Relaxed point defects in AlTe (C2/m)

Each is one defect in a periodic cell, named by the atoms that it adds and removes. Nearby atoms may have rearranged, and its site needn't be the most stable one. Unless it was free, the lattice is the bulk crystal's, which may come from another functional.

One Al vacancy (Al29Te30, net moment 1 μB), relaxed in r2SCAN+rVV10:
59
Lattice="-2.858 0 10.3172 11.8536 -10.2303 -10.4731 11.8536 10.2303 -10.4731" pbc="T T T"
Te 22.389 0 -19.156
Al 21.338 0 -16.681
Te 19.627 -2.037 -16.324
Te 19.627 2.037 -16.324
Al 16.817 -4.085 -12.559
Al 16.794 0 -12.579
Al 16.817 4.085 -12.559
Te 18.519 -2.036 -12.384
Te 18.519 2.036 -12.384
Al 14.602 -4.068 -11.305
Al 14.571 0 -11.341
Al 14.602 4.068 -11.305
Al 18.085 -2.07 -9.755
Al 18.085 2.07 -9.755
Te 14.066 -4.057 -8.696
Te 9.936 -1.805 -8.716
Te 14.145 0 -8.715
Te 9.936 1.805 -8.716
Te 14.066 4.057 -8.696
Te 10.573 -6.128 -8.628
Te 10.573 6.128 -8.628
Al 15.849 -2.058 -8.523
Al 15.849 2.058 -8.523
Al 9.466 -6.127 -6.161
Al 9.466 6.127 -6.161
Al 9.415 -2.092 -6.124
Al 9.415 2.092 -6.124
Te 7.698 -4.142 -5.814
Te 7.698 4.142 -5.814
Te 7.774 0 -5.652
Te 13.077 -4.102 -4.76
Te 13.026 0 -4.785
Te 13.077 4.102 -4.76
Al 11.347 -2.078 -4.461
Al 11.347 2.078 -4.461
Al 11.351 -6.137 -4.439
Al 11.351 6.137 -4.439
Al 5.061 -2.016 -2.247
Al 5.061 2.016 -2.247
Te 10.275 -2.052 -1.983
Te 10.275 2.052 -1.983
Te 10.363 -6.172 -1.925
Te 6.681 -4.116 -1.896
Te 6.645 0 -1.87
Te 6.681 4.116 -1.896
Te 10.363 6.172 -1.925
Al 2.874 -2.029 -0.901
Al 2.874 2.029 -0.901
Al 6.167 -4.155 0.724
Al 6.167 4.155 0.724
Te 2.748 -1.836 1.713
Te 2.748 1.836 1.713
Al 3.976 -4.175 1.965
Al 4.901 0 2
Al 3.976 4.175 1.965
Te 1.208 -2.07 5.592
Te 1.208 2.07 5.592
Al -0.463 0 5.961
Te -1.438 0 8.466
